Relaxed crystal structures

Be (P6/mmm), relaxed in r2SCAN:
{"group": "P6/mmm", "cell": {"a": 3.57, "c": 2.196}, "sites": [["Be", "1a", 0, 0, 0], ["Be", "2d", "1/3", "2/3", 0.5]]}
